Relaxed structures from a DFT study of Mn at the coincidence interface of Mo(110) with Si-terminated 3C-SiC(111)

They can include metastable forms and reference structures, such as a clean host or a free molecule. Learned potentials proposed many of the starting structures, and made any amorphous part.

A periodic cell (C40MnMo70Si40, net moment 0.6 μB), relaxed in r2SCAN with the first 32 atoms held:
151
Lattice="-2.7286 7.7175 0 -10.9142 0 0 0.1092 -0.5503 23.1472" pbc="T T T"
Si -10.949 0.038 20.033
Si -5.492 0.038 20.033
Si -10.917 6.227 20.016
Si -5.46 6.227 20.016
Si -8.182 1.572 20.094
Si -2.725 1.572 20.094
Si -10.912 3.148 20.081
Si -5.455 3.148 20.081
Si -8.202 4.701 20.083
Si -2.745 4.701 20.083
C -7.278 0.025 20.551
C -1.821 0.025 20.551
C -10.006 4.699 20.576
C -4.549 4.699 20.576
C -12.711 6.24 20.667
C -7.254 6.24 20.667
C -10.028 1.592 20.796
C -4.571 1.592 20.796
C -7.26 3.145 20.77
C -1.803 3.145 20.77
Mo -10.318 -0.107 22.623
Mo -4.861 -0.107 22.623
Mo -8.581 2.448 22.64
Mo -3.124 2.448 22.64
Mo -12.339 5.031 22.587
Mo -6.882 5.031 22.587
Mo -7.63 -0.115 22.688
Mo -2.173 -0.115 22.688
Mo -11.343 2.441 22.689
Mo -5.886 2.441 22.689
Mo -9.587 5.02 22.696
Mo -4.13 5.02 22.696
Mo -9.62 1.73 1.713
Mo -6.882 1.747 1.675
Mo -4.16 1.73 1.713
Mo -1.425 1.747 1.678
Mo -10.562 4.297 1.666
Mo -7.827 4.315 1.7
Mo -5.103 4.297 1.666
Mo -2.37 4.315 1.705
Mo -11.472 6.867 1.705
Mo -8.71 6.887 1.713
Mo -6.01 6.867 1.707
Mo -3.251 6.887 1.718
Mo -10.561 0.465 3.914
Mo -7.831 0.463 3.929
Mo -5.105 0.475 3.905
Mo -2.37 0.463 3.938
Mo -11.468 3.033 3.916
Mo -8.738 3.037 3.896
Mo -6.007 3.04 3.91
Mo -3.274 3.04 3.905
Mo -12.365 5.608 3.918
Mo -9.649 5.624 3.917
Mo -6.911 5.611 3.903
Mo -4.184 5.622 3.929
Mo -9.673 1.76 6.142
Mo -6.937 1.78 6.122
Mo -4.215 1.785 6.143
Mo -1.467 1.773 6.133
Mo -10.55 4.335 6.11
Mo -7.847 4.341 6.105
Mo -5.089 4.343 6.117
Mo -2.383 4.332 6.138
Mo -11.484 6.927 6.125
Mo -8.759 6.927 6.135
Mo -6.024 6.942 6.103
Mo -3.286 6.909 6.141
Mo -6.882 5.647 8.221
Mo -8.787 3.069 8.309
Mo -6.026 3.134 8.341
Mo -12.347 5.551 8.345
Mo -9.647 5.696 8.344
Mo -10.631 0.449 8.424
Mo -2.48 0.528 8.404
Mo -7.931 0.558 8.406
Mo -5.229 0.553 8.41
Mo -11.439 3.034 8.368
Mo -3.322 3.079 8.373
Mo -4.164 5.695 8.42
Mn -7.924 4.453 10.156
Mo -10.358 4.581 10.535
Mo -7.046 6.648 10.525
Mo -9.93 1.595 10.598
Mo -4.329 1.671 10.573
Mo -7.012 2.409 10.592
Mo -1.875 3.092 10.617
Mo -4.712 4.535 10.594
Mo -12.937 6.24 10.616
Mo -1.617 -0.036 10.67
Mo -9.768 7.411 10.656
Si -8.173 4.617 12.449
Si -10.944 3.063 12.533
Si -2.763 4.625 12.512
Si -10.901 -0.008 12.59
Si -5.434 0.015 12.579
Si -8.217 1.476 12.581
Si -2.716 1.526 12.578
Si -5.453 3.072 12.578
Si -10.954 6.132 12.562
Si -5.462 6.188 12.557
C -7.28 3.048 13.14
C -9.998 4.597 13.133
C -7.28 -0.044 13.167
C -1.797 -0.002 13.198
C -10.012 1.533 13.17
C -4.531 1.547 13.2
C -1.827 3.084 13.169
C -4.559 4.631 13.157
C -12.743 6.156 13.189
C -7.271 6.164 13.176
Si -7.28 3.077 15.041
Si -10.003 4.628 15.033
Si -7.276 -0.013 15.059
Si -1.817 0.01 15.074
Si -10.011 1.555 15.064
Si -4.545 1.555 15.08
Si -1.827 3.1 15.056
Si -4.555 4.641 15.053
Si -12.737 6.174 15.067
Si -7.274 6.176 15.056
C -9.092 0.014 15.649
C -6.365 4.624 15.646
C -3.631 0.014 15.661
C -6.369 1.541 15.661
C -0.911 1.559 15.668
C -9.092 3.095 15.655
C -3.639 3.107 15.669
C -11.815 4.632 15.65
C -9.086 6.171 15.654
C -3.632 6.18 15.664
Si -9.093 0.028 17.547
Si -6.369 4.647 17.546
Si -11.821 4.651 17.549
Si -3.636 0.026 17.552
Si -6.377 1.566 17.564
Si -0.918 1.574 17.568
Si -9.1 3.117 17.564
Si -3.644 3.121 17.572
Si -9.097 6.189 17.555
Si -3.641 6.192 17.561
C -10.899 0.033 18.148
C -5.442 0.029 18.149
C -10.917 6.199 18.118
C -5.462 6.195 18.12
C -8.197 1.584 18.179
C -2.74 1.586 18.181
C -10.917 3.105 18.177
C -5.463 3.102 18.175
C -8.168 4.652 18.168
C -2.708 4.655 18.171

A periodic cell (C40MnMo70Si40, net moment 2 μB), relaxed in r2SCAN with the first 32 atoms held:
151
Lattice="-2.7286 7.7175 0 -10.9142 0 0 0.1092 -0.5503 23.1472" pbc="T T T"
Si -10.949 0.038 20.033
Si -5.492 0.038 20.033
Si -10.917 6.227 20.016
Si -5.46 6.227 20.016
Si -8.182 1.572 20.094
Si -2.725 1.572 20.094
Si -10.912 3.148 20.081
Si -5.455 3.148 20.081
Si -8.202 4.701 20.083
Si -2.745 4.701 20.083
C -7.278 0.025 20.551
C -1.821 0.025 20.551
C -10.006 4.699 20.576
C -4.549 4.699 20.576
C -12.711 6.24 20.667
C -7.254 6.24 20.667
C -10.028 1.592 20.796
C -4.571 1.592 20.796
C -7.26 3.145 20.77
C -1.803 3.145 20.77
Mo -10.318 -0.107 22.623
Mo -4.861 -0.107 22.623
Mo -8.581 2.448 22.64
Mo -3.124 2.448 22.64
Mo -12.339 5.031 22.587
Mo -6.882 5.031 22.587
Mo -7.63 -0.115 22.688
Mo -2.173 -0.115 22.688
Mo -11.343 2.441 22.689
Mo -5.886 2.441 22.689
Mo -9.587 5.02 22.696
Mo -4.13 5.02 22.696
Mo -9.608 1.708 1.709
Mo -6.871 1.725 1.673
Mo -4.147 1.713 1.707
Mo -1.411 1.727 1.674
Mo -10.547 4.276 1.664
Mo -7.815 4.293 1.699
Mo -5.092 4.275 1.661
Mo -2.357 4.296 1.702
Mo -11.458 6.845 1.701
Mo -6 6.845 1.703
Mo -8.695 6.865 1.712
Mo -3.242 6.863 1.713
Mo -10.536 0.43 3.91
Mo -7.803 0.422 3.918
Mo -5.078 0.424 3.899
Mo -2.349 0.427 3.924
Mo -11.443 2.996 3.911
Mo -8.706 3.002 3.898
Mo -5.985 2.999 3.908
Mo -3.253 2.999 3.898
Mo -12.34 5.559 3.904
Mo -9.617 5.575 3.922
Mo -6.882 5.565 3.904
Mo -4.163 5.583 3.919
Mo -9.646 1.72 6.126
Mo -6.884 1.719 6.097
Mo -4.177 1.735 6.124
Mo -1.44 1.721 6.123
Mo -10.504 4.267 6.129
Mo -7.797 4.268 6.137
Mo -5.066 4.274 6.112
Mo -2.347 4.275 6.124
Mo -8.69 6.84 6.108
Mo -11.442 6.859 6.099
Mo -5.992 6.863 6.098
Mo -3.255 6.864 6.111
Mo -7.844 0.448 8.203
Mo -5.07 0.406 8.326
Mo -2.414 0.488 8.34
Mo -12.288 5.516 8.266
Mo -4.171 5.62 8.304
Mo -10.597 0.397 8.398
Mo -11.401 3.003 8.403
Mo -8.71 2.969 8.404
Mo -5.957 2.956 8.399
Mo -3.256 3.03 8.4
Mo -6.867 5.491 8.384
Mo -9.547 5.603 8.388
Mn -11.363 6.906 10.222
Mo -6.756 0.53 10.489
Mo -2.509 5.822 10.484
Mo -1.709 -0.07 10.635
Mo -9.942 1.6 10.587
Mo -4.395 1.699 10.586
Mo -10.203 4.575 10.593
Mo -4.842 4.595 10.556
Mo -1.899 3.153 10.674
Mo -7.335 3.258 10.669
Mo -7.388 6.327 10.657
Si -10.952 0 12.532
Si -8.218 1.592 12.527
Si -10.982 3.117 12.543
Si -8.278 4.72 12.535
Si -5.508 6.204 12.546
Si -11.02 6.277 12.505
Si -5.49 0.063 12.607
Si -2.764 1.566 12.579
Si -5.524 3.124 12.557
Si -2.808 4.65 12.645
C -10.045 1.571 13.13
C -10.083 4.701 13.125
C -1.856 0.028 13.178
C -7.316 0.063 13.192
C -4.581 1.6 13.182
C -1.86 3.105 13.191
C -7.343 3.158 13.157
C -4.616 4.654 13.207
C -12.786 6.209 13.232
C -7.319 6.233 13.182
Si -10.04 1.585 15.037
Si -7.324 3.144 15.046
Si -10.053 4.688 15.033
Si -1.853 0.039 15.064
Si -7.31 0.058 15.069
Si -4.58 1.602 15.075
Si -1.853 3.125 15.076
Si -4.599 4.675 15.085
Si -12.773 6.219 15.09
Si -7.31 6.223 15.066
C -9.137 3.14 15.642
C -9.122 0.058 15.662
C -3.664 0.056 15.658
C -6.399 1.605 15.664
C -0.936 1.582 15.663
C -3.666 3.138 15.68
C -11.851 4.667 15.663
C -6.406 4.673 15.666
C -9.122 6.221 15.654
C -3.671 6.216 15.679
Si -9.112 0.054 17.552
Si -3.655 0.051 17.552
Si -6.395 1.6 17.565
Si -0.933 1.59 17.566
Si -9.125 3.141 17.558
Si -3.661 3.141 17.579
Si -11.841 4.672 17.555
Si -6.393 4.674 17.557
Si -9.118 6.216 17.555
Si -3.663 6.216 17.568
C -5.459 0.054 18.147
C -10.935 6.22 18.121
C -5.482 6.219 18.125
C -10.913 0.051 18.153
C -8.214 1.609 18.179
C -2.753 1.604 18.183
C -10.935 3.122 18.177
C -5.479 3.127 18.181
C -8.19 4.673 18.169
C -2.726 4.675 18.174

A periodic cell (C40MnMo69Si40, net moment 3.3 μB), relaxed in r2SCAN with the first 32 atoms held:
150
Lattice="-2.7286 7.7175 0 -10.9142 0 0 0.1092 -0.5503 23.1472" pbc="T T T"
Si -10.949 0.038 20.033
Si -5.492 0.038 20.033
Si -10.917 6.227 20.016
Si -5.46 6.227 20.016
Si -8.182 1.572 20.094
Si -2.725 1.572 20.094
Si -10.912 3.148 20.081
Si -5.455 3.148 20.081
Si -8.202 4.701 20.083
Si -2.745 4.701 20.083
C -7.278 0.025 20.551
C -1.821 0.025 20.551
C -10.006 4.699 20.576
C -4.549 4.699 20.576
C -12.711 6.24 20.667
C -7.254 6.24 20.667
C -10.028 1.592 20.796
C -4.571 1.592 20.796
C -7.26 3.145 20.77
C -1.803 3.145 20.77
Mo -10.318 -0.107 22.623
Mo -4.861 -0.107 22.623
Mo -8.581 2.448 22.64
Mo -3.124 2.448 22.64
Mo -12.339 5.031 22.587
Mo -6.882 5.031 22.587
Mo -7.63 -0.115 22.688
Mo -2.173 -0.115 22.688
Mo -11.343 2.441 22.689
Mo -5.886 2.441 22.689
Mo -9.587 5.02 22.696
Mo -4.13 5.02 22.696
Mo -9.613 1.706 1.723
Mo -6.875 1.721 1.684
Mo -4.154 1.705 1.723
Mo -1.419 1.723 1.684
Mo -10.555 4.273 1.676
Mo -7.82 4.29 1.714
Mo -5.097 4.272 1.674
Mo -2.363 4.29 1.714
Mo -11.464 6.841 1.712
Mo -6.006 6.843 1.716
Mo -8.703 6.86 1.726
Mo -3.246 6.86 1.726
Mo -10.547 0.422 3.925
Mo -7.815 0.414 3.948
Mo -5.094 0.421 3.929
Mo -11.45 2.991 3.93
Mo -8.717 2.993 3.919
Mo -5.994 2.991 3.936
Mo -3.261 2.993 3.92
Mo -12.355 5.563 3.938
Mo -9.631 5.575 3.943
Mo -6.893 5.56 3.93
Mo -4.173 5.572 3.945
Mo -2.354 0.413 3.954
Mo -6.915 1.705 6.148
Mo -1.459 1.707 6.149
Mo -5.066 4.264 6.149
Mo -11.468 6.851 6.144
Mo -6.016 6.855 6.14
Mo -9.655 1.705 6.152
Mo -4.192 1.707 6.154
Mo -10.526 4.263 6.15
Mo -7.821 4.263 6.156
Mo -2.356 4.257 6.152
Mo -8.721 6.841 6.152
Mo -3.272 6.833 6.169
Mo -10.612 0.408 8.415
Mo -7.932 0.435 8.384
Mo -5.164 0.386 8.424
Mo -2.449 0.449 8.385
Mo -5.98 2.94 8.397
Mo -11.414 2.969 8.408
Mo -8.743 2.981 8.42
Mo -3.29 2.982 8.416
Mo -12.314 5.465 8.39
Mo -6.858 5.462 8.368
Mo -9.588 5.605 8.406
Mo -4.119 5.628 8.365
Mn -4.769 4.566 10.538
Mo -7.088 -0.065 10.637
Mo -1.644 -0.098 10.647
Mo -4.504 1.644 10.623
Mo -9.946 1.656 10.626
Mo -7.346 3.193 10.633
Mo -1.911 3.219 10.625
Mo -10.206 4.618 10.608
Mo -12.873 6.32 10.636
Mo -7.415 6.294 10.623
Si -8.208 1.597 12.515
Si -2.759 1.598 12.514
Si -10.978 3.142 12.53
Si -5.5 3.157 12.527
Si -8.248 4.696 12.51
Si -2.811 4.706 12.52
Si -10.963 6.235 12.521
Si -5.492 6.212 12.517
Si -10.94 0.069 12.57
Si -5.475 0.065 12.557
C -1.852 0.059 13.15
C -10.031 1.61 13.139
C -4.574 1.61 13.138
C -7.31 3.147 13.138
C -1.863 3.151 13.141
C -10.05 4.684 13.141
C -7.301 0.059 13.15
C -4.589 4.687 13.183
C -12.765 6.235 13.165
C -7.304 6.228 13.156
Si -7.303 0.055 15.041
Si -1.847 0.052 15.041
Si -10.03 1.604 15.039
Si -4.573 1.603 15.038
Si -7.307 3.142 15.034
Si -1.854 3.141 15.036
Si -10.036 4.685 15.035
Si -12.757 6.226 15.048
Si -7.298 6.223 15.043
Si -4.578 4.685 15.059
C -9.113 0.062 15.638
C -3.657 0.06 15.637
C -6.389 1.599 15.643
C -0.933 1.598 15.643
C -9.118 3.145 15.646
C -11.845 4.676 15.639
C -6.391 4.675 15.648
C -9.111 6.225 15.64
C -3.661 3.14 15.656
C -3.652 6.229 15.652
Si -9.106 0.056 17.539
Si -3.65 0.054 17.538
Si -11.839 4.677 17.541
Si -6.384 4.677 17.545
Si -9.111 6.22 17.546
Si -6.388 1.598 17.553
Si -0.931 1.598 17.553
Si -9.115 3.144 17.558
Si -3.657 3.141 17.562
Si -3.653 6.222 17.552
C -10.909 0.057 18.145
C -5.453 0.055 18.142
C -10.93 6.222 18.113
C -5.474 6.222 18.115
C -8.207 1.609 18.174
C -2.75 1.606 18.175
C -10.931 3.127 18.17
C -5.474 3.127 18.172
C -8.182 4.678 18.165
C -2.723 4.677 18.164

A periodic cell (C40MnMo69Si40, net moment 3.4 μB), relaxed in r2SCAN with the first 32 atoms held:
150
Lattice="-2.7286 7.7175 0 -10.9142 0 0 0.1092 -0.5503 23.1472" pbc="T T T"
Si -10.949 0.038 20.033
Si -5.492 0.038 20.033
Si -10.917 6.227 20.016
Si -5.46 6.227 20.016
Si -8.182 1.572 20.094
Si -2.725 1.572 20.094
Si -10.912 3.148 20.081
Si -5.455 3.148 20.081
Si -8.202 4.701 20.083
Si -2.745 4.701 20.083
C -7.278 0.025 20.551
C -1.821 0.025 20.551
C -10.006 4.699 20.576
C -4.549 4.699 20.576
C -12.711 6.24 20.667
C -7.254 6.24 20.667
C -10.028 1.592 20.796
C -4.571 1.592 20.796
C -7.26 3.145 20.77
C -1.803 3.145 20.77
Mo -10.318 -0.107 22.623
Mo -4.861 -0.107 22.623
Mo -8.581 2.448 22.64
Mo -3.124 2.448 22.64
Mo -12.339 5.031 22.587
Mo -6.882 5.031 22.587
Mo -7.63 -0.115 22.688
Mo -2.173 -0.115 22.688
Mo -11.343 2.441 22.689
Mo -5.886 2.441 22.689
Mo -9.587 5.02 22.696
Mo -4.13 5.02 22.696
Mo -9.604 1.716 1.723
Mo -6.867 1.731 1.684
Mo -4.147 1.717 1.72
Mo -1.41 1.733 1.684
Mo -10.546 4.283 1.674
Mo -7.813 4.301 1.712
Mo -5.09 4.282 1.674
Mo -2.354 4.302 1.712
Mo -11.454 6.853 1.716
Mo -8.694 6.871 1.724
Mo -5.997 6.852 1.718
Mo -3.237 6.87 1.726
Mo -10.531 0.439 3.928
Mo -5.076 0.441 3.93
Mo -2.34 0.434 3.946
Mo -11.439 3.011 3.931
Mo -8.705 3.013 3.917
Mo -5.981 3.013 3.929
Mo -3.248 3.013 3.92
Mo -12.333 5.58 3.931
Mo -9.615 5.59 3.941
Mo -6.88 5.581 3.933
Mo -4.152 5.593 3.943
Mo -7.795 0.432 3.952
Mo -6.895 1.743 6.143
Mo -4.171 1.738 6.145
Mo -1.426 1.738 6.141
Mo -10.497 4.299 6.147
Mo -5.05 4.295 6.145
Mo -11.437 6.883 6.146
Mo -5.973 6.878 6.137
Mo -9.632 1.74 6.152
Mo -7.791 4.296 6.16
Mo -2.334 4.295 6.158
Mo -8.695 6.878 6.163
Mo -3.242 6.871 6.156
Mo -10.581 0.427 8.427
Mo -5.126 0.413 8.367
Mo -7.871 0.506 8.376
Mo -2.408 0.505 8.363
Mo -11.39 3.011 8.417
Mo -8.719 3.021 8.412
Mo -5.933 3.016 8.398
Mo -3.245 3.044 8.393
Mo -12.261 5.528 8.385
Mo -6.817 5.516 8.388
Mo -9.56 5.63 8.413
Mo -4.086 5.647 8.414
Mn -4.452 1.639 10.547
Mo -7.125 -0.137 10.648
Mo -1.692 -0.107 10.633
Mo -9.935 1.612 10.627
Mo -1.882 3.121 10.634
Mo -7.342 3.165 10.627
Mo -10.204 4.576 10.606
Mo -4.735 4.582 10.612
Mo -12.964 6.265 10.635
Mo -7.482 6.31 10.637
Si -8.222 1.569 12.519
Si -2.796 1.568 12.524
Si -10.991 3.106 12.525
Si -5.522 3.096 12.526
Si -8.268 4.675 12.517
Si -2.82 4.661 12.51
Si -10.988 6.204 12.523
Si -5.53 6.211 12.515
Si -10.965 0.045 12.559
Si -5.497 0.063 12.576
C -10.047 1.579 13.14
C -7.33 3.123 13.143
C -1.881 3.117 13.142
C -10.072 4.654 13.137
C -4.618 4.656 13.137
C -7.326 0.03 13.158
C -1.872 0.035 13.159
C -4.596 1.584 13.189
C -12.791 6.202 13.152
C -7.331 6.211 13.159
Si -7.318 0.036 15.046
Si -1.862 0.036 15.045
Si -10.044 1.584 15.038
Si -7.321 3.124 15.036
Si -1.867 3.124 15.036
Si -10.05 4.665 15.034
Si -4.592 4.666 15.033
Si -12.772 6.206 15.041
Si -7.312 6.209 15.046
Si -4.588 1.586 15.068
C -9.128 0.043 15.637
C -0.946 1.582 15.645
C -9.132 3.127 15.646
C -11.857 4.66 15.637
C -6.399 4.661 15.639
C -9.124 6.207 15.642
C -3.667 6.208 15.641
C -3.668 0.041 15.65
C -6.409 1.582 15.656
C -3.673 3.133 15.658
Si -9.116 0.044 17.539
Si -3.656 0.043 17.544
Si -11.846 4.668 17.541
Si -6.389 4.667 17.542
Si -9.118 6.209 17.547
Si -3.661 6.209 17.547
Si -6.4 1.588 17.559
Si -0.939 1.589 17.554
Si -9.123 3.134 17.558
Si -3.664 3.137 17.563
C -10.917 0.047 18.142
C -5.46 0.047 18.144
C -10.937 6.214 18.113
C -5.478 6.212 18.116
C -8.217 1.6 18.176
C -2.757 1.6 18.175
C -10.938 3.119 18.17
C -5.481 3.119 18.172
C -8.187 4.669 18.163
C -2.728 4.671 18.165

A slab (C40MnMo69Si40, net moment 5.3 μB), relaxed in r2SCAN with the first 32 atoms held:
150
Lattice="-2.7286 7.7175 0 -10.9142 0 0 0 0 34.14" pbc="T T F"
Si -5.492 0.038 13.994
Si -0.035 0.038 13.994
Si -10.912 3.148 14.042
Si -5.455 3.148 14.042
Si -8.202 4.701 14.045
Si -2.745 4.701 14.045
Si -10.917 6.227 13.978
Si -5.46 6.227 13.978
Si -8.182 1.572 14.055
Si -2.725 1.572 14.055
C -7.278 0.025 14.513
C -1.821 0.025 14.513
C -10.006 4.699 14.537
C -4.549 4.699 14.537
C -12.711 6.24 14.628
C -7.254 6.24 14.628
C -7.26 3.145 14.731
C -1.803 3.145 14.731
C -10.028 1.592 14.758
C -4.571 1.592 14.758
Mo -12.339 5.031 16.548
Mo -6.882 5.031 16.548
Mo -11.343 2.441 16.65
Mo -8.581 2.448 16.601
Mo -5.886 2.441 16.65
Mo -3.124 2.448 16.601
Mo -13.046 7.61 16.584
Mo -10.358 7.602 16.65
Mo -7.589 7.61 16.584
Mo -4.901 7.602 16.65
Mo -9.587 5.02 16.657
Mo -4.13 5.02 16.657
Si -5.511 0.048 6.502
Si -0.054 0.048 6.502
Si -8.242 1.587 6.505
Si -2.785 1.587 6.505
Si -10.97 3.136 6.501
Si -5.512 3.136 6.501
Si -8.239 4.677 6.5
Si -2.782 4.677 6.5
Si -10.967 6.224 6.502
Si -5.509 6.224 6.502
C -7.318 0.047 7.099
C -1.861 0.047 7.099
C -10.051 1.594 7.099
C -4.594 1.594 7.099
C -7.324 3.131 7.096
C -1.867 3.131 7.096
C -10.049 4.68 7.095
C -4.592 4.68 7.095
C -12.776 6.221 7.095
C -7.319 6.221 7.094
Si -7.311 0.047 8.999
Si -1.854 0.047 8.999
Si -10.044 1.594 9.001
Si -4.587 1.594 9.001
Si -7.317 3.132 8.998
Si -1.86 3.132 8.998
Si -10.041 4.679 8.997
Si -4.584 4.679 8.997
Si -12.766 6.221 8.996
Si -7.309 6.221 8.996
C -9.122 0.054 9.605
C -3.665 0.054 9.605
C -6.401 1.59 9.619
C -0.944 1.59 9.62
C -9.128 3.137 9.62
C -3.671 3.137 9.62
C -11.853 4.671 9.606
C -6.395 4.671 9.606
C -9.117 6.221 9.611
C -3.66 6.221 9.612
Si -3.655 0.05 11.498
Si -9.112 0.05 11.498
Si -6.395 1.593 11.516
Si -0.937 1.593 11.516
Si -9.121 3.14 11.52
Si -3.664 3.14 11.52
Si -11.844 4.675 11.501
Si -6.387 4.675 11.5
Si -9.115 6.217 11.507
Si -3.658 6.217 11.507
C -10.914 0.053 12.111
C -5.456 0.053 12.111
C -8.213 1.605 12.144
C -2.756 1.604 12.144
C -10.937 3.124 12.139
C -5.48 3.124 12.139
C -8.185 4.675 12.132
C -2.728 4.675 12.132
C -10.934 6.219 12.082
C -5.477 6.219 12.082
Mo -9.499 1.159 18.834
Mo -6.763 1.177 18.794
Mo -4.043 1.16 18.834
Mo -1.304 1.176 18.794
Mo -10.442 3.723 18.785
Mo -7.708 3.746 18.822
Mo -4.989 3.725 18.781
Mo -2.249 3.744 18.82
Mo -11.35 6.297 18.821
Mo -8.594 6.311 18.839
Mo -5.896 6.3 18.823
Mo -3.134 6.31 18.838
Mo -11.339 2.451 21.035
Mo -8.606 2.45 21.035
Mo -5.875 2.453 21.043
Mo -3.153 2.452 21.018
Mo -12.233 5.014 21.042
Mo -6.779 5.017 21.032
Mo -4.053 5.035 21.043
Mo -13.146 7.598 21.029
Mo -7.705 7.6 21.038
Mo -9.518 5.035 21.054
Mo -10.423 7.588 21.064
Mo -4.97 7.591 21.057
Mo -1.328 1.168 23.247
Mo -6.795 1.143 23.275
Mo -9.526 1.168 23.268
Mo -4.067 1.152 23.273
Mo -10.42 3.748 23.283
Mo -7.703 3.735 23.271
Mo -4.971 3.728 23.265
Mo -2.233 3.748 23.269
Mo -11.339 6.324 23.285
Mo -8.599 6.301 23.275
Mo -5.889 6.314 23.254
Mo -3.143 6.301 23.258
Mo -8.57 2.44 25.508
Mo -3.135 2.444 25.512
Mo -11.329 2.465 25.487
Mo -5.877 2.477 25.463
Mo -12.259 5.036 25.546
Mo -9.527 5.03 25.505
Mo -6.818 5.044 25.498
Mo -4.068 5.032 25.478
Mo -13.144 7.601 25.513
Mo -10.426 7.562 25.471
Mo -4.961 7.584 25.473
Mo -7.723 7.612 25.554
Mo -1.308 1.136 27.637
Mo -3.946 1.172 27.568
Mo -9.648 1.252 27.607
Mo -10.396 3.615 27.568
Mo -5.044 3.735 27.588
Mo -2.292 3.719 27.57
Mo -7.692 3.779 27.556
Mo -5.772 6.281 27.63
Mo -3.266 6.322 27.623
Mn -6.761 1.233 27.666

A slab (C40MnMo69Si40, net moment 5.3 μB), relaxed in r2SCAN with the first 32 atoms held:
150
Lattice="-2.7286 7.7175 0 -10.9142 0 0 0 0 34.14" pbc="T T F"
Si -5.492 0.038 13.994
Si -0.035 0.038 13.994
Si -10.912 3.148 14.042
Si -5.455 3.148 14.042
Si -8.202 4.701 14.045
Si -2.745 4.701 14.045
Si -10.917 6.227 13.978
Si -5.46 6.227 13.978
Si -8.182 1.572 14.055
Si -2.725 1.572 14.055
C -7.278 0.025 14.513
C -1.821 0.025 14.513
C -10.006 4.699 14.537
C -4.549 4.699 14.537
C -12.711 6.24 14.628
C -7.254 6.24 14.628
C -7.26 3.145 14.731
C -1.803 3.145 14.731
C -10.028 1.592 14.758
C -4.571 1.592 14.758
Mo -12.339 5.031 16.548
Mo -6.882 5.031 16.548
Mo -11.343 2.441 16.65
Mo -8.581 2.448 16.601
Mo -5.886 2.441 16.65
Mo -3.124 2.448 16.601
Mo -13.046 7.61 16.584
Mo -10.358 7.602 16.65
Mo -7.589 7.61 16.584
Mo -4.901 7.602 16.65
Mo -9.587 5.02 16.657
Mo -4.13 5.02 16.657
Si -5.511 0.048 6.502
Si -0.054 0.048 6.502
Si -8.242 1.587 6.505
Si -2.785 1.587 6.505
Si -10.97 3.136 6.501
Si -5.512 3.136 6.501
Si -8.239 4.677 6.5
Si -2.782 4.677 6.5
Si -10.966 6.224 6.502
Si -5.509 6.224 6.502
C -7.318 0.047 7.099
C -1.861 0.047 7.099
C -10.051 1.594 7.099
C -4.594 1.594 7.099
C -7.324 3.131 7.096
C -1.867 3.131 7.096
C -10.049 4.68 7.095
C -4.592 4.68 7.095
C -12.776 6.221 7.094
C -7.319 6.221 7.094
Si -7.311 0.047 8.999
Si -1.854 0.047 8.999
Si -10.044 1.594 9.001
Si -4.587 1.594 9.001
Si -7.317 3.132 8.998
Si -1.86 3.132 8.998
Si -10.041 4.679 8.997
Si -4.584 4.679 8.997
Si -12.766 6.221 8.996
Si -7.309 6.221 8.996
C -9.122 0.054 9.605
C -3.665 0.054 9.605
C -6.401 1.59 9.619
C -0.944 1.59 9.62
C -9.128 3.137 9.62
C -3.671 3.137 9.62
C -11.853 4.671 9.606
C -6.395 4.671 9.606
C -9.117 6.221 9.611
C -3.66 6.221 9.611
Si -3.655 0.05 11.498
Si -9.112 0.05 11.498
Si -6.395 1.593 11.516
Si -0.938 1.593 11.516
Si -9.121 3.14 11.52
Si -3.664 3.14 11.52
Si -11.844 4.675 11.5
Si -6.387 4.675 11.5
Si -9.115 6.217 11.507
Si -3.658 6.217 11.507
C -10.914 0.052 12.111
C -5.456 0.053 12.111
C -8.213 1.605 12.144
C -2.756 1.604 12.143
C -10.937 3.124 12.139
C -5.48 3.124 12.139
C -8.185 4.675 12.132
C -2.728 4.674 12.132
C -10.934 6.219 12.082
C -5.477 6.219 12.082
Mo -9.496 1.161 18.835
Mo -6.76 1.178 18.796
Mo -4.041 1.159 18.834
Mo -1.301 1.179 18.792
Mo -10.439 3.726 18.784
Mo -7.705 3.746 18.819
Mo -4.985 3.728 18.783
Mo -2.249 3.745 18.82
Mo -11.346 6.298 18.824
Mo -8.591 6.314 18.835
Mo -5.891 6.299 18.829
Mo -3.132 6.315 18.836
Mo -8.602 2.45 21.033
Mo -11.336 2.453 21.04
Mo -5.871 2.451 21.037
Mo -3.146 2.45 21.02
Mo -12.226 5.02 21.037
Mo -9.51 5.033 21.048
Mo -6.783 5.026 21.031
Mo -13.149 7.594 21.025
Mo -7.7 7.603 21.048
Mo -4.047 5.024 21.054
Mo -10.416 7.586 21.06
Mo -4.966 7.592 21.059
Mo -1.325 1.162 23.249
Mo -4.965 3.734 23.248
Mo -9.51 1.164 23.267
Mo -6.786 1.153 23.276
Mo -4.063 1.153 23.276
Mo -7.688 3.737 23.278
Mo -2.226 3.74 23.281
Mo -10.416 3.751 23.271
Mo -11.328 6.315 23.282
Mo -8.602 6.303 23.289
Mo -5.874 6.312 23.253
Mo -3.143 6.306 23.259
Mo -5.862 2.427 25.514
Mo -11.308 2.453 25.487
Mo -8.603 2.459 25.463
Mo -3.129 2.478 25.473
Mo -12.232 5.034 25.531
Mo -9.526 5.031 25.525
Mo -6.791 5.024 25.494
Mo -4.059 5.029 25.466
Mo -13.131 7.588 25.491
Mo -10.417 7.595 25.529
Mo -7.698 7.56 25.505
Mo -4.979 7.607 25.507
Mo -1.245 1.108 27.624
Mo -9.592 1.234 27.607
Mo -6.864 1.318 27.567
Mo -10.392 3.607 27.566
Mo -7.625 3.68 27.597
Mo -2.321 3.677 27.552
Mo -5.001 3.799 27.63
Mo -3.241 6.327 27.637
Mn -4.008 1.187 27.681
Mo -5.677 6.233 27.656
